Relaxed surfaces of Li2BaGeS4 (I-42m)

Miller indices refer to the conventional cell with roughly a = 6.6 Å, c = 8.0 Å. A slab's termination, or an adsorbate's site, needn't be the most stable one. Unless it was free, the lattice is the bulk crystal's, which may come from another functional.

A (100) slab (4 Ba, 4 Ge, 8 Li and 16 S atoms), relaxed in r2SCAN+rVV10:
32
Lattice="6.643 0 0 0 8.0682 0 0 0 28.3207" pbc="T T F"
S 5.439 2.623 7.826
S 1.204 5.446 7.826
Ge 0 4.034 8.987
Ba 0 0 9.094
Li 3.671 2.476 9.395
Li 2.972 5.592 9.395
S 1.389 2.82 10.329
S 5.254 5.248 10.329
S 4.672 1.24 11.252
S 1.971 6.828 11.252
Li 0.094 2.033 12.426
Li 6.549 6.035 12.426
Ge 3.321 0 12.506
Ba 3.321 4.034 12.58
S 2.089 1.316 13.793
S 4.554 6.752 13.793
S 5.41 2.718 14.528
S 1.233 5.35 14.528
Ba 0 0 15.74
Ge 0 4.034 15.815
Li 3.416 2.001 15.895
Li 3.227 6.067 15.895
S 1.351 2.794 17.069
S 5.292 5.274 17.069
S 4.71 1.214 17.992
S 1.933 6.854 17.992
Li 0.35 1.558 18.925
Li 6.293 6.51 18.925
Ba 3.321 4.034 19.226
Ge 3.321 0 19.334
S 2.118 1.411 20.495
S 4.525 6.657 20.495

A (110) slab (3 Ba, 3 Ge, 6 Li and 12 S atoms), relaxed in r2SCAN+rVV10:
24
Lattice="6.1918 0 0 -0.9352 6.1208 0 0 0 29.8919" pbc="T T F"
S 1.076 0.965 8.465
Li 5.31 2.116 8.673
Ge 0.142 0.073 10.232
S 4.145 0.489 10.188
Ba 2.438 3.266 10.269
S -0.591 3.967 10.274
S 0.972 0.995 12.084
Li 3.261 0.219 12.573
Li 5.626 3.008 12.613
S 3.427 4.145 13.132
Ba 0.109 0.007 14.946
S 3.283 1.045 14.946
S 0.398 3.245 14.946
Ge 2.613 3.161 14.946
S 3.427 4.145 16.76
Li 3.261 0.219 17.319
Li 5.626 3.008 17.279
S 0.972 0.995 17.808
Ba 2.438 3.266 19.623
S -0.591 3.967 19.618
Ge 0.142 0.073 19.659
S 4.145 0.489 19.704
Li 5.31 2.116 21.219
S 1.076 0.965 21.426

A (001) slab (3 Ba, 3 Ge, 6 Li and 12 S atoms), relaxed in r2SCAN+rVV10:
24
Lattice="6.643 0 0 0 6.643 0 0 0 27.9023" pbc="T T F"
Li 0 3.321 8.227
S 1.23 1.393 8.616
S 5.413 5.25 8.616
Ge 0 0 9.822
Ba 3.321 3.321 10.023
S 5.353 1.248 11.168
S 1.29 5.395 11.168
Li 3.321 0 11.882
Li 0 3.321 11.89
S 2.04 2.046 12.67
S 4.603 4.597 12.67
Ba 0 0 13.951
Ge 3.321 3.321 13.951
S 4.603 2.046 15.232
S 2.04 4.597 15.232
Li 3.321 0 16.021
Li 0 3.321 16.012
S 1.29 1.248 16.734
S 5.353 5.395 16.734
Ba 3.321 3.321 17.879
Ge 0 0 18.08
S 5.413 1.393 19.286
S 1.23 5.25 19.286
Li 0 3.321 19.676

A (211) slab (4 Ba, 4 Ge, 8 Li and 16 S atoms), relaxed in r2SCAN+rVV10 with the first 13 atoms held:
32
Lattice="6.1918 0 0 1.6931 10.313 0 0 0 26.3468" pbc="T T F"
Li 3.096 5.349 11.477
S 7.029 6.463 11.515
S 5.791 9.951 11.761
S 4.401 3.246 11.945
Ba 2.628 9.143 12.174
Li 0.468 2.624 12.871
S 3.983 6.599 13.476
Ge 6.192 6.418 13.568
S 1.772 1.014 14.303
Li 5.724 10.213 14.265
S 6.726 4.502 14.548
S 7.029 8.11 14.733
Ba 3.563 3.694 14.962
S 6.466 7.155 7.887
Ge 2.242 7.015 8.608
S 4.419 1.566 8.682
Li 0.319 0.463 8.967
S 3.042 5.071 8.967
S 3.378 8.75 9.095
Ba 6.09 4.201 9.336
Li 5.681 8.19 10.005
Ge 3.616 1.555 10.713
S 1.389 1.76 10.713
Li 3.155 7.322 15.768
S 4.912 1.132 16.339
Ge 0.937 0.966 16.385
Li 6.418 4.527 16.889
S 4.442 5.73 17.375
S 3.105 9.324 17.359
S 1.657 2.722 17.571
Ba 6.09 8.513 17.594
Li 3.71 3.683 18.25

A (100) slab (6 Ba, 6 Ge, 12 Li and 24 S atoms), relaxed in r2SCAN+rVV10 with the first 16 atoms held:
48
Lattice="6.643 0 0 0 8.0682 0 0 0 34.9637" pbc="T T F"
S 5.365 2.749 14.543
S 1.278 5.319 14.543
Ba 0 0 15.821
Li 3.321 2.017 15.821
Ge 0 4.034 15.821
Li 3.321 6.051 15.821
S 1.278 2.749 17.099
S 5.365 5.319 17.099
S 4.6 1.285 17.864
S 2.043 6.783 17.864
Ge 3.321 0 19.143
Li 0 2.017 19.143
Ba 3.321 4.034 19.143
Li 0 6.051 19.143
S 2.043 1.285 20.421
S 4.6 6.783 20.421
S 5.435 2.624 7.826
S 1.208 5.444 7.826
Ge 0 4.034 8.986
Ba 0 0 9.102
Li 3.655 2.465 9.38
Li 2.988 5.603 9.38
S 1.38 2.81 10.325
S 5.263 5.258 10.325
S 4.662 1.248 11.248
S 1.981 6.82 11.248
Li 0.065 2.033 12.441
Li 6.578 6.035 12.441
Ge 3.321 0 12.504
Ba 3.321 4.034 12.552
S 2.056 1.301 13.78
S 4.587 6.768 13.78
S 5.377 2.734 21.184
S 1.265 5.335 21.184
Ba 0 0 22.412
Li 3.387 2.001 22.522
Ge 0 4.034 22.46
Li 3.256 6.067 22.522
S 1.341 2.786 23.716
S 5.302 5.282 23.716
S 4.702 1.224 24.639
S 1.941 6.844 24.639
Li 0.333 1.569 25.584
Li 6.31 6.499 25.584
Ba 3.321 4.034 25.862
Ge 3.321 0 25.978
S 2.113 1.41 27.137
S 4.53 6.658 27.137
